Relaxed structures from a DFT study of the Σ65 (740)[001] symmetric tilt grain boundary in fcc Ir

They can include metastable forms and reference structures, such as a clean host or a free molecule. Learned potentials proposed many of the starting structures, and made any amorphous part.

One form of the boundary (Ir106), relaxed in r2SCAN:
106
Lattice="3.845 0 0 1.9225 15.4996 0 0 0 26.0783" pbc="T T T"
Ir 2.884 9.23 0.213
Ir 0.961 4.91 0.45
Ir 2.884 0.635 0.733
Ir 2.884 11.859 1.036
Ir 0.961 7.546 1.199
Ir 2.884 3.253 1.399
Ir 2.884 14.464 1.678
Ir 4.806 10.203 1.954
Ir 2.884 5.876 2.158
Ir 0.961 1.579 2.379
Ir 4.806 12.842 2.661
Ir 2.884 8.542 2.796
Ir 0.961 4.184 3.079
Ir 4.806 15.4 3.369
Ir 2.884 11.148 3.638
Ir 0.961 6.833 3.763
Ir 2.884 2.523 4.025
Ir 2.884 13.762 4.44
Ir 4.806 9.472 4.59
Ir 2.884 5.143 4.759
Ir 0.961 0.861 4.996
Ir 4.806 12.068 5.218
Ir 2.884 7.779 5.286
Ir 0.961 3.52 5.743
Ir 0.961 6.071 6.385
Ir 2.884 10.195 6.446
Ir 2.884 1.76 6.476
Ir 4.806 14.396 6.613
Ir 2.884 4.468 7.494
Ir 4.806 11.74 7.644
Ir 2.884 7.291 7.662
Ir 0.961 0.509 7.769
Ir 4.806 9.164 8.212
Ir 2.884 13.477 8.441
Ir 2.884 2.222 8.898
Ir 0.961 6.5 9.114
Ir 2.884 10.84 9.184
Ir 4.806 15.106 9.435
Ir 0.961 3.921 9.634
Ir 2.884 8.194 10.014
Ir 4.806 12.509 10.167
Ir 0.961 1.283 10.436
Ir 2.884 5.537 10.69
Ir 4.806 9.862 10.87
Ir 2.884 14.159 11.14
Ir 2.884 2.979 11.423
Ir 0.961 7.24 11.657
Ir 2.884 11.544 11.814
Ir 2.884 0.332 12.078
Ir 0.961 4.598 12.387
Ir 2.884 8.915 12.602
Ir 4.806 13.204 12.798
Ir 0.961 1.986 13.035
Ir 2.884 6.27 13.253
Ir 4.806 10.59 13.489
Ir 2.884 14.865 13.772
Ir 2.884 3.641 14.075
Ir 4.806 7.953 14.238
Ir 2.884 12.246 14.439
Ir 2.884 1.036 14.718
Ir 0.961 5.296 14.993
Ir 2.884 9.624 15.197
Ir 4.806 13.921 15.418
Ir 0.961 2.658 15.7
Ir 2.884 6.957 15.835
Ir 4.806 11.315 16.118
Ir 0.961 0.1 16.408
Ir 2.884 4.351 16.677
Ir 4.806 8.667 16.802
Ir 2.884 12.977 17.064
Ir 2.884 1.737 17.479
Ir 0.961 6.027 17.629
Ir 2.884 10.357 17.798
Ir 4.806 14.638 18.035
Ir 0.961 3.431 18.257
Ir 2.884 7.721 18.325
Ir 4.806 11.98 18.782
Ir 4.806 9.428 19.424
Ir 2.884 5.305 19.485
Ir 2.884 13.74 19.515
Ir 0.961 1.103 19.652
Ir 2.884 11.032 20.533
Ir 0.961 3.76 20.683
Ir 2.884 8.209 20.701
Ir 4.806 14.99 20.808
Ir 0.961 6.336 21.251
Ir 2.884 2.023 21.48
Ir 2.884 13.278 21.937
Ir 2.884 4.66 22.223
Ir 4.806 8.999 22.153
Ir 0.961 0.394 22.474
Ir 4.806 11.578 22.673
Ir 2.884 7.306 23.054
Ir 0.961 2.991 23.206
Ir 4.806 14.216 23.475
Ir 2.884 9.963 23.73
Ir 0.961 5.638 23.91
Ir 2.884 1.341 24.18
Ir 2.884 12.521 24.462
Ir 4.806 8.26 24.696
Ir 2.884 3.956 24.853
Ir 2.884 15.168 25.117
Ir 4.806 10.901 25.426
Ir 2.884 6.585 25.641
Ir 0.961 2.296 25.838
Ir 4.806 13.513 26.074

One form of the boundary (Ir212), relaxed in r2SCAN:
212
Lattice="7.69 0 0 -1.9225 15.4996 0 0 0 26.1448" pbc="T T T"
Ir -0.961 10.746 0.009
Ir 2.884 10.746 0.014
Ir 0.963 6.426 0.244
Ir 4.805 6.427 0.246
Ir 2.886 2.135 0.442
Ir 6.727 2.132 0.451
Ir -0.964 13.364 0.69
Ir 2.886 13.368 0.68
Ir 0.96 9.074 0.887
Ir 4.808 9.073 0.886
Ir 2.884 4.754 1.123
Ir 6.728 4.753 1.118
Ir 0.973 0.478 1.423
Ir 4.795 0.477 1.413
Ir 0.959 11.7 1.691
Ir 4.808 11.699 1.69
Ir 2.883 7.4 1.858
Ir 6.729 7.401 1.862
Ir 0.955 3.105 2.067
Ir 4.812 3.102 2.067
Ir 0.96 14.308 2.357
Ir 4.807 14.319 2.36
Ir -0.963 10.039 2.623
Ir 2.885 10.045 2.607
Ir 0.955 5.713 2.824
Ir 4.812 5.709 2.824
Ir 2.881 1.422 3.06
Ir 6.731 1.446 3.091
Ir -0.96 12.675 3.334
Ir 2.882 12.68 3.331
Ir 0.971 8.378 3.471
Ir 4.797 8.374 3.469
Ir 2.883 4.044 3.732
Ir 6.731 4.023 3.781
Ir 2.89 15.246 4.042
Ir -0.968 15.243 4.059
Ir 0.961 10.987 4.303
Ir 4.807 11 4.31
Ir 2.884 6.661 4.448
Ir 6.728 6.653 4.442
Ir 0.959 2.409 4.687
Ir 4.808 2.406 4.69
Ir 0.964 13.597 5.072
Ir 4.803 13.599 5.072
Ir -0.963 9.323 5.249
Ir 2.885 9.332 5.251
Ir 0.957 5.01 5.442
Ir 4.811 5.008 5.441
Ir 2.888 0.648 5.723
Ir 6.722 0.63 5.731
Ir 0.958 7.613 5.919
Ir 4.809 7.611 5.919
Ir -0.959 11.889 5.881
Ir 2.881 11.896 5.883
Ir 2.883 3.357 6.289
Ir 0.961 1.705 7.1
Ir 4.806 1.705 7.104
Ir 2.884 5.933 7.129
Ir 6.729 5.933 7.075
Ir 0.96 10.165 7.106
Ir 4.805 10.165 7.098
Ir -0.961 14.447 7.061
Ir 2.884 14.447 7.143
Ir 6.728 3.357 7.914
Ir 0.964 7.611 8.285
Ir 4.803 7.613 8.284
Ir -0.964 11.896 8.32
Ir 2.886 11.889 8.323
Ir 2.877 0.63 8.472
Ir 6.733 0.648 8.481
Ir 0.966 5.008 8.762
Ir 4.802 5.01 8.761
Ir -0.96 9.332 8.953
Ir 2.882 9.323 8.955
Ir 0.958 13.599 9.131
Ir 4.809 13.597 9.132
Ir 0.963 2.406 9.514
Ir 4.804 2.409 9.517
Ir 2.883 6.653 9.761
Ir 6.729 6.661 9.756
Ir 0.962 11 9.894
Ir 4.806 10.987 9.901
Ir 2.877 15.243 10.144
Ir -0.955 15.246 10.162
Ir 2.886 4.023 10.423
Ir 6.728 4.044 10.471
Ir 0.952 8.374 10.734
Ir 4.816 8.378 10.733
Ir -0.963 12.68 10.873
Ir 2.885 12.675 10.87
Ir 2.886 1.446 11.113
Ir 6.726 1.422 11.144
Ir 0.967 5.709 11.38
Ir 4.8 5.713 11.379
Ir -0.96 10.045 11.597
Ir 2.882 10.039 11.581
Ir 0.962 14.319 11.844
Ir 4.805 14.308 11.847
Ir 0.967 3.102 12.137
Ir 4.8 3.105 12.137
Ir 2.884 7.401 12.342
Ir 6.728 7.4 12.346
Ir 0.963 11.699 12.514
Ir 4.804 11.7 12.513
Ir 0.95 0.477 12.79
Ir 4.818 0.478 12.78
Ir 2.883 4.753 13.086
Ir 6.729 4.754 13.081
Ir 0.963 9.073 13.318
Ir 4.805 9.074 13.316
Ir -0.959 13.368 13.523
Ir 2.881 13.364 13.514
Ir 2.882 2.132 13.753
Ir 6.731 2.135 13.762
Ir 0.96 6.427 13.958
Ir 4.808 6.426 13.96
Ir -0.961 10.746 14.19
Ir 2.884 10.746 14.195
Ir 0.973 15.022 14.486
Ir 4.795 15.021 14.496
Ir 0.96 3.8 14.762
Ir 4.809 3.799 14.763
Ir -0.962 8.098 14.934
Ir 2.884 8.099 14.93
Ir 0.956 12.398 15.139
Ir 4.812 12.395 15.139
Ir 0.961 1.181 15.433
Ir 4.807 1.192 15.429
Ir 2.883 5.455 15.679
Ir 6.731 5.46 15.695
Ir 0.955 9.79 15.896
Ir 4.812 9.787 15.897
Ir 2.886 14.078 16.132
Ir -0.964 14.054 16.163
Ir 2.885 2.82 16.403
Ir 6.727 2.825 16.407
Ir 0.971 7.126 16.542
Ir 4.797 7.121 16.543
Ir 2.885 11.455 16.805
Ir -0.963 11.476 16.853
Ir 2.878 0.253 17.114
Ir 6.736 0.256 17.132
Ir 0.961 4.5 17.382
Ir 4.807 4.513 17.376
Ir -0.961 8.847 17.515
Ir 2.884 8.838 17.52
Ir 0.959 13.093 17.763
Ir 4.809 13.09 17.76
Ir 0.965 1.901 18.145
Ir 4.804 1.903 18.145
Ir 2.882 6.167 18.323
Ir 6.731 6.177 18.321
Ir 0.957 10.491 18.514
Ir 4.811 10.49 18.515
Ir -0.954 14.87 18.804
Ir 2.879 14.852 18.795
Ir 2.886 3.603 18.956
Ir 6.727 3.611 18.953
Ir 0.958 7.888 18.991
Ir 4.81 7.887 18.992
Ir 2.884 12.142 19.362
Ir 6.728 1.052 20.133
Ir -0.962 9.566 20.147
Ir 2.883 1.052 20.215
Ir 0.963 5.335 20.17
Ir 4.808 5.335 20.178
Ir 2.883 9.566 20.201
Ir 0.962 13.795 20.176
Ir 4.807 13.795 20.172
Ir -0.961 12.142 20.987
Ir 2.882 3.611 21.395
Ir 6.731 3.603 21.393
Ir 0.965 7.887 21.357
Ir 4.803 7.888 21.357
Ir 2.891 14.87 21.545
Ir -0.966 14.852 21.553
Ir 0.966 10.49 21.834
Ir 4.802 10.491 21.835
Ir 2.886 6.177 22.027
Ir 6.727 6.167 22.025
Ir 0.959 1.903 22.204
Ir 4.81 1.901 22.204
Ir 0.964 13.09 22.589
Ir 4.804 13.093 22.586
Ir -0.961 8.838 22.829
Ir 2.884 8.847 22.834
Ir 0.962 4.513 22.973
Ir 4.806 4.5 22.966
Ir 2.891 0.256 23.217
Ir 6.723 0.253 23.234
Ir -0.96 11.455 23.544
Ir 2.882 11.476 23.495
Ir 0.952 7.121 23.805
Ir 4.816 7.126 23.807
Ir 2.882 2.825 23.942
Ir 6.73 2.82 23.946
Ir -0.959 14.078 24.216
Ir 2.881 14.054 24.185
Ir 0.967 9.787 24.452
Ir 4.8 9.79 24.452
Ir 2.886 5.46 24.653
Ir 6.728 5.455 24.669
Ir 0.962 1.192 24.919
Ir 4.806 1.181 24.916
Ir 0.967 12.395 25.21
Ir 4.801 12.398 25.209
Ir -0.961 8.099 25.419
Ir 2.883 8.098 25.414
Ir 0.964 3.799 25.586
Ir 4.805 3.8 25.586
Ir 0.95 15.021 25.853
Ir 4.818 15.022 25.863

One form of the boundary (Ir214), relaxed in r2SCAN:
214
Lattice="7.69 0 0 1.9225 15.4996 0 0 0 26.3686" pbc="T T T"
Ir 2.89 10.363 0.139
Ir 6.724 10.362 0.141
Ir 0.962 6.093 0.497
Ir 4.805 6.084 0.515
Ir 2.883 1.809 0.727
Ir 6.729 1.806 0.73
Ir 2.886 12.996 0.852
Ir 6.726 12.996 0.853
Ir 4.806 8.721 1.094
Ir 8.651 8.701 1.142
Ir 2.878 4.435 1.468
Ir 6.734 4.434 1.465
Ir 4.807 0.13 1.646
Ir 0.961 0.138 1.651
Ir 4.806 11.309 1.85
Ir 8.652 11.309 1.818
Ir 2.849 7.054 2.152
Ir 6.765 7.052 2.152
Ir 0.961 2.793 2.372
Ir 4.806 2.781 2.367
Ir 4.804 13.98 2.473
Ir 8.653 13.963 2.466
Ir 2.893 9.634 2.79
Ir 6.72 9.634 2.788
Ir 0.959 5.39 3.21
Ir 4.808 5.362 3.172
Ir 2.885 1.096 3.317
Ir 6.728 1.095 3.319
Ir 2.884 12.227 3.444
Ir 6.728 12.231 3.44
Ir 4.808 7.948 3.615
Ir 8.645 8.006 3.901
Ir 2.885 3.734 4.158
Ir 6.728 3.733 4.157
Ir 2.888 14.917 4.257
Ir 6.726 14.914 4.255
Ir 4.813 10.53 4.513
Ir 8.65 10.588 4.452
Ir 2.928 6.329 4.815
Ir 6.689 6.324 4.818
Ir 0.962 1.979 4.872
Ir 4.806 1.976 4.872
Ir 4.806 13.181 4.896
Ir 8.653 13.214 4.898
Ir 2.888 0.25 6.08
Ir 6.727 0.258 6.08
Ir 0.965 4.508 6.08
Ir 4.805 4.513 6.08
Ir 4.752 8.219 6.08
Ir 2.273 8.897 6.08
Ir 7.266 8.927 6.08
Ir 2.877 11.576 6.08
Ir 6.74 11.598 6.08
Ir 0.962 1.979 7.289
Ir 4.806 1.976 7.289
Ir 2.928 6.329 7.346
Ir 6.689 6.324 7.343
Ir 4.806 13.181 7.264
Ir 8.653 13.214 7.263
Ir 4.813 10.53 7.648
Ir 8.65 10.588 7.709
Ir 2.888 14.917 7.904
Ir 6.726 14.914 7.906
Ir 2.885 3.734 8.003
Ir 6.728 3.733 8.003
Ir 8.645 8.006 8.26
Ir 4.808 7.948 8.546
Ir 2.884 12.227 8.717
Ir 6.728 12.231 8.721
Ir 2.885 1.096 8.844
Ir 6.728 1.095 8.842
Ir 0.959 5.39 8.95
Ir 4.808 5.362 8.989
Ir 2.893 9.634 9.371
Ir 6.72 9.634 9.372
Ir 4.804 13.98 9.688
Ir 8.653 13.963 9.695
Ir 0.961 2.793 9.789
Ir 4.806 2.781 9.794
Ir 2.849 7.054 10.009
Ir 6.765 7.052 10.009
Ir 4.806 11.309 10.311
Ir 8.652 11.309 10.343
Ir 0.961 0.138 10.51
Ir 4.807 0.13 10.515
Ir 2.878 4.435 10.693
Ir 6.734 4.434 10.696
Ir 8.651 8.701 11.018
Ir 4.806 8.721 11.067
Ir 2.886 12.996 11.309
Ir 6.726 12.996 11.308
Ir 2.883 1.809 11.434
Ir 6.729 1.806 11.431
Ir 4.805 6.084 11.646
Ir 0.962 6.093 11.664
Ir 2.89 10.363 12.022
Ir 6.724 10.362 12.02
Ir 4.805 14.656 12.269
Ir 8.652 14.66 12.271
Ir 0.962 3.478 12.414
Ir 4.805 3.477 12.413
Ir 6.732 7.749 12.673
Ir 2.88 7.751 12.672
Ir 4.807 12.023 12.932
Ir 8.65 12.022 12.931
Ir 0.96 0.84 13.074
Ir 4.807 0.843 13.076
Ir 2.889 5.137 13.325
Ir 6.723 5.137 13.324
Ir 4.807 9.415 13.699
Ir 8.65 9.407 13.681
Ir 2.883 13.693 13.914
Ir 6.729 13.691 13.911
Ir 2.886 2.504 14.037
Ir 6.727 2.504 14.036
Ir 0.961 6.798 14.327
Ir 4.806 6.778 14.278
Ir 2.879 11.065 14.649
Ir 6.734 11.065 14.652
Ir 4.805 15.369 14.83
Ir 8.651 15.361 14.836
Ir 0.96 4.191 15.003
Ir 4.806 4.19 15.034
Ir 2.848 8.448 15.336
Ir 6.763 8.446 15.336
Ir 0.959 1.536 15.65
Ir 4.806 12.718 15.552
Ir 8.651 12.707 15.557
Ir 4.808 1.52 15.658
Ir 2.892 5.866 15.973
Ir 6.719 5.865 15.975
Ir 4.805 10.137 16.356
Ir 8.653 10.11 16.395
Ir 2.884 14.404 16.503
Ir 6.728 14.404 16.501
Ir 2.884 3.268 16.624
Ir 6.728 3.273 16.628
Ir 4.804 7.552 16.799
Ir 0.968 7.493 17.085
Ir 2.884 11.767 17.342
Ir 6.728 11.766 17.343
Ir 2.887 0.585 17.439
Ir 6.725 0.583 17.442
Ir 0.962 4.911 17.637
Ir 4.799 4.97 17.697
Ir 2.923 9.175 18.002
Ir 6.684 9.171 17.999
Ir 0.96 2.286 18.082
Ir 4.806 2.319 18.081
Ir 4.806 13.524 18.056
Ir 8.651 13.521 18.056
Ir 2.872 3.901 19.265
Ir 6.736 3.924 19.265
Ir 2.346 6.572 19.265
Ir 7.339 6.603 19.265
Ir 4.86 7.28 19.265
Ir 4.807 10.986 19.265
Ir 8.648 10.992 19.265
Ir 2.885 15.242 19.265
Ir 6.725 15.25 19.265
Ir 0.96 2.286 20.447
Ir 4.806 2.319 20.449
Ir 2.923 9.175 20.528
Ir 6.684 9.171 20.53
Ir 4.806 13.524 20.473
Ir 8.651 13.521 20.473
Ir 4.799 4.97 20.832
Ir 0.962 4.911 20.893
Ir 2.887 0.585 21.09
Ir 6.725 0.583 21.088
Ir 2.884 11.767 21.188
Ir 6.728 11.766 21.187
Ir 0.968 7.493 21.445
Ir 4.804 7.552 21.73
Ir 2.884 3.268 21.905
Ir 6.728 3.273 21.901
Ir 2.884 14.404 22.026
Ir 6.728 14.404 22.028
Ir 8.653 10.11 22.135
Ir 4.805 10.137 22.174
Ir 2.892 5.866 22.557
Ir 6.719 5.865 22.555
Ir 0.959 1.536 22.88
Ir 4.808 1.52 22.872
Ir 4.806 12.718 22.978
Ir 8.651 12.707 22.973
Ir 2.848 8.448 23.193
Ir 6.763 8.446 23.194
Ir 0.96 4.191 23.527
Ir 4.806 4.19 23.495
Ir 4.805 15.369 23.699
Ir 8.651 15.361 23.694
Ir 2.879 11.065 23.88
Ir 6.734 11.065 23.878
Ir 0.961 6.798 24.203
Ir 4.806 6.778 24.251
Ir 2.886 2.504 24.493
Ir 6.727 2.504 24.493
Ir 2.883 13.693 24.615
Ir 6.729 13.691 24.618
Ir 4.807 9.415 24.83
Ir 8.65 9.407 24.848
Ir 2.889 5.137 25.204
Ir 6.723 5.137 25.206
Ir 0.96 0.84 25.455
Ir 4.807 0.843 25.453
Ir 4.807 12.023 25.597
Ir 8.65 12.022 25.598
Ir 6.732 7.749 25.857
Ir 2.88 7.751 25.857
Ir 0.962 3.478 26.115
Ir 4.805 3.477 26.117
Ir 4.805 14.656 26.26
Ir 8.652 14.66 26.259

One form of the boundary (Ir102), relaxed in r2SCAN:
102
Lattice="3.845 0 0 1.9225 15.4996 0 0 0 25.1275" pbc="T T T"
Ir 2.884 10.366 0.041
Ir 0.961 6.101 0.132
Ir 2.884 1.806 0.33
Ir 2.884 12.978 0.782
Ir 4.806 8.711 0.971
Ir 2.884 4.439 1.056
Ir 0.961 0.11 1.359
Ir 4.806 11.338 1.747
Ir 2.884 7.063 1.826
Ir 0.961 2.782 1.917
Ir 4.806 13.92 2.429
Ir 0.961 5.388 2.735
Ir 2.884 9.652 2.689
Ir 2.884 1.059 2.916
Ir 2.884 12.27 3.487
Ir 4.806 7.984 3.628
Ir 2.884 3.726 3.677
Ir 2.884 14.845 4.101
Ir 0.961 2.031 4.336
Ir 2.884 6.246 4.315
Ir 4.806 10.553 4.303
Ir 4.806 13.226 5.381
Ir 2.884 0.54 5.529
Ir 0.961 4.544 5.523
Ir 2.884 8.784 5.523
Ir 0.961 2.027 6.714
Ir 2.884 6.249 6.729
Ir 4.806 10.554 6.739
Ir 2.884 14.828 6.939
Ir 2.884 3.728 7.369
Ir 4.806 7.991 7.414
Ir 2.884 12.277 7.576
Ir 2.884 1.064 8.138
Ir 0.961 5.393 8.308
Ir 2.884 9.654 8.353
Ir 4.806 13.936 8.641
Ir 0.961 2.778 9.13
Ir 2.884 7.065 9.221
Ir 4.806 11.349 9.287
Ir 0.961 0.112 9.688
Ir 2.884 4.442 9.988
Ir 4.806 8.717 10.072
Ir 2.884 12.985 10.271
Ir 2.884 1.813 10.727
Ir 0.961 6.107 10.913
Ir 2.884 10.375 10.997
Ir 4.806 14.654 11.299
Ir 0.961 3.474 11.695
Ir 2.884 7.753 11.803
Ir 4.806 12.032 11.916
Ir 0.961 0.853 12.32
Ir 2.884 5.134 12.605
Ir 4.806 9.398 12.696
Ir 2.884 13.694 12.894
Ir 2.884 2.521 13.345
Ir 0.961 6.788 13.535
Ir 2.884 11.06 13.62
Ir 4.806 15.389 13.922
Ir 0.961 4.162 14.311
Ir 2.884 8.436 14.39
Ir 4.806 12.718 14.481
Ir 0.961 1.58 14.993
Ir 2.884 5.848 15.253
Ir 4.806 10.112 15.299
Ir 2.884 14.441 15.479
Ir 2.884 3.23 16.051
Ir 0.961 7.515 16.192
Ir 2.884 11.774 16.24
Ir 2.884 0.654 16.665
Ir 0.961 4.947 16.866
Ir 2.884 9.254 16.879
Ir 4.806 13.468 16.899
Ir 0.961 2.273 17.945
Ir 2.884 6.715 18.087
Ir 4.806 10.956 18.087
Ir 2.884 14.96 18.092
Ir 0.961 4.946 19.302
Ir 2.884 9.251 19.293
Ir 4.806 13.473 19.277
Ir 2.884 0.672 19.503
Ir 2.884 11.772 19.933
Ir 0.961 7.508 19.978
Ir 2.884 3.223 20.14
Ir 2.884 14.435 20.701
Ir 2.884 5.845 20.917
Ir 4.806 10.107 20.872
Ir 0.961 1.564 21.205
Ir 4.806 12.721 21.694
Ir 2.884 8.435 21.784
Ir 0.961 4.15 21.85
Ir 4.806 15.388 22.252
Ir 0.961 6.782 22.636
Ir 2.884 11.058 22.552
Ir 2.884 2.514 22.834
Ir 2.884 13.686 23.291
Ir 4.806 9.393 23.477
Ir 2.884 5.125 23.561
Ir 0.961 0.845 23.862
Ir 4.806 12.025 24.258
Ir 2.884 7.746 24.367
Ir 0.961 3.468 24.48
Ir 4.806 14.647 24.884

One form of the boundary (Ir106), relaxed in r2SCAN:
106
Lattice="3.845 0 0 1.9225 15.4996 0 0 0 26.2028" pbc="T T T"
Ir 3.845 11.773 0.012
Ir 1.922 7.486 0.208
Ir 3.845 3.21 0.578
Ir 3.845 14.396 0.816
Ir 1.922 10.112 0.955
Ir 3.845 5.821 1.207
Ir 1.922 1.555 1.499
Ir 1.922 12.723 1.704
Ir 3.845 8.453 1.928
Ir 1.922 4.156 2.288
Ir 1.922 15.349 2.462
Ir 3.845 11.062 2.63
Ir 1.922 6.782 2.827
Ir 3.845 2.516 3.239
Ir 3.845 13.67 3.407
Ir 1.922 9.385 3.585
Ir 3.845 5.146 3.883
Ir 1.922 0.865 4.09
Ir 1.922 11.982 4.328
Ir 3.845 7.712 4.532
Ir 1.922 3.451 4.922
Ir 1.922 14.608 5.023
Ir 3.845 10.31 5.264
Ir 1.922 6.163 5.422
Ir 3.845 1.729 5.833
Ir 3.845 12.899 6.017
Ir 1.922 8.655 6.211
Ir 1.922 0.004 6.542
Ir 1.922 11.278 7.002
Ir 1.922 4.726 7.308
Ir 3.845 9.477 7.714
Ir 1.922 13.816 7.658
Ir 1.922 2.219 7.863
Ir 3.845 6.558 8.038
Ir 3.845 3.889 8.821
Ir 3.845 12.19 8.76
Ir 3.845 15.017 8.945
Ir 1.922 8.232 9.014
Ir 3.845 1.318 9.607
Ir 1.922 5.643 9.755
Ir 3.845 9.937 10.154
Ir 1.922 14.198 10.415
Ir 1.922 2.997 10.505
Ir 3.845 7.297 10.706
Ir 1.922 11.627 10.907
Ir 1.922 0.382 11.332
Ir 3.845 4.674 11.444
Ir 1.922 8.984 11.699
Ir 3.845 13.233 12.012
Ir 3.845 2.036 12.218
Ir 1.922 6.348 12.424
Ir 3.845 10.677 12.696
Ir 1.922 14.915 12.986
Ir 1.922 3.727 13.113
Ir 3.845 8.013 13.31
Ir 1.922 12.29 13.68
Ir 1.922 1.104 13.918
Ir 3.845 5.388 14.056
Ir 1.922 9.679 14.308
Ir 3.845 13.945 14.6
Ir 3.845 2.777 14.806
Ir 1.922 7.046 15.03
Ir 3.845 11.344 15.39
Ir 3.845 0.15 15.563
Ir 1.922 4.437 15.732
Ir 3.845 8.718 15.929
Ir 1.922 12.984 16.341
Ir 1.922 1.83 16.509
Ir 3.845 6.115 16.686
Ir 1.922 10.353 16.984
Ir 3.845 14.634 17.191
Ir 3.845 3.518 17.429
Ir 1.922 7.788 17.633
Ir 3.845 12.049 18.024
Ir 3.845 0.891 18.125
Ir 1.922 5.19 18.365
Ir 3.845 9.336 18.523
Ir 1.922 13.771 18.934
Ir 1.922 2.601 19.118
Ir 3.845 6.845 19.312
Ir 3.845 15.495 19.644
Ir 3.845 4.222 20.103
Ir 3.845 10.773 20.409
Ir 3.845 1.684 20.759
Ir 1.922 6.022 20.816
Ir 3.845 13.281 20.965
Ir 1.922 8.941 21.14
Ir 1.922 3.309 21.862
Ir 1.922 11.611 21.922
Ir 1.922 0.482 22.047
Ir 3.845 7.267 22.116
Ir 1.922 14.181 22.709
Ir 3.845 9.857 22.856
Ir 1.922 5.563 23.256
Ir 3.845 1.301 23.517
Ir 3.845 12.502 23.607
Ir 1.922 8.202 23.808
Ir 3.845 3.872 24.009
Ir 3.845 15.118 24.433
Ir 1.922 10.825 24.546
Ir 3.845 6.515 24.801
Ir 1.922 2.266 25.113
Ir 1.922 13.463 25.319
Ir 3.845 9.151 25.526
Ir 1.922 4.823 25.797
Ir 3.845 0.584 26.088

The cleaved cell (Ir106), relaxed in r2SCAN:
106
Lattice="3.845 0 0 1.9225 15.4996 0 0 0 39.0783" pbc="T T F"
Ir 2.885 1.518 7.001
Ir 0.963 5.805 7.212
Ir 2.885 10.12 7.441
Ir 4.808 14.442 7.671
Ir 0.963 3.193 7.831
Ir 2.885 7.476 8.043
Ir 4.808 11.791 8.269
Ir 0.963 0.555 8.43
Ir 2.885 4.845 8.655
Ir 4.808 9.139 8.873
Ir 2.885 13.449 9.16
Ir 2.885 2.266 9.464
Ir 0.963 6.572 9.675
Ir 2.885 10.877 9.907
Ir 4.808 15.156 10.196
Ir 0.963 3.951 10.425
Ir 2.885 8.245 10.638
Ir 4.808 12.541 10.877
Ir 0.963 1.321 11.122
Ir 2.885 5.596 11.316
Ir 4.808 9.893 11.543
Ir 2.885 14.183 11.831
Ir 2.885 2.968 12.068
Ir 0.963 7.254 12.27
Ir 2.885 11.55 12.506
Ir 2.885 0.35 12.787
Ir 0.963 4.631 13.04
Ir 2.885 8.928 13.228
Ir 4.808 13.223 13.477
Ir 0.963 2.013 13.721
Ir 2.885 6.3 13.907
Ir 4.808 10.607 14.174
Ir 2.885 14.896 14.457
Ir 2.885 3.67 14.732
Ir 4.808 7.961 14.898
Ir 2.885 12.267 15.132
Ir 2.885 1.07 15.425
Ir 0.963 5.331 15.656
Ir 2.885 9.636 15.846
Ir 4.808 13.949 16.091
Ir 0.963 2.695 16.369
Ir 2.885 6.992 16.502
Ir 4.808 11.338 16.791
Ir 0.963 0.137 17.091
Ir 2.885 4.387 17.344
Ir 4.808 8.69 17.469
Ir 2.885 12.996 17.744
Ir 2.885 1.769 18.176
Ir 0.963 6.059 18.313
Ir 2.885 10.376 18.472
Ir 4.808 14.661 18.712
Ir 0.963 3.476 18.931
Ir 2.885 7.747 18.994
Ir 4.808 11.999 19.459
Ir 4.808 9.441 20.091
Ir 2.885 5.329 20.163
Ir 2.885 13.764 20.183
Ir 0.963 1.14 20.322
Ir 2.885 11.04 21.185
Ir 0.963 3.768 21.364
Ir 2.885 8.211 21.376
Ir 4.808 15.001 21.461
Ir 0.963 6.341 21.955
Ir 2.885 2.03 22.152
Ir 2.885 13.268 22.602
Ir 2.885 4.654 22.921
Ir 4.808 8.961 22.856
Ir 0.963 0.391 23.137
Ir 4.808 11.556 23.315
Ir 2.885 7.287 23.73
Ir 0.963 2.981 23.876
Ir 4.808 14.2 24.127
Ir 2.885 9.942 24.405
Ir 0.963 5.621 24.611
Ir 2.885 1.33 24.846
Ir 2.885 12.505 25.121
Ir 4.808 8.239 25.393
Ir 2.885 3.939 25.55
Ir 2.885 15.155 25.768
Ir 4.808 10.87 26.064
Ir 2.885 6.56 26.338
Ir 0.963 2.272 26.52
Ir 4.808 13.482 26.751
Ir 2.885 9.201 27.021
Ir 0.963 4.897 27.225
Ir 2.885 0.628 27.472
Ir 2.885 11.823 27.765
Ir 0.963 7.527 27.981
Ir 2.885 3.258 28.16
Ir 2.885 14.474 28.382
Ir 4.808 10.183 28.648
Ir 2.885 5.867 28.894
Ir 0.963 1.598 29.13
Ir 4.808 12.812 29.358
Ir 2.885 8.497 29.604
Ir 0.963 4.169 29.893
Ir 4.808 15.373 30.144
Ir 2.885 11.078 30.414
Ir 0.963 6.767 30.668
Ir 2.885 2.507 30.77
Ir 2.885 13.714 30.994
Ir 4.808 9.423 31.243
Ir 2.885 5.15 31.399
Ir 0.963 0.836 31.588
Ir 4.808 12.047 31.836
Ir 2.885 7.737 32.078
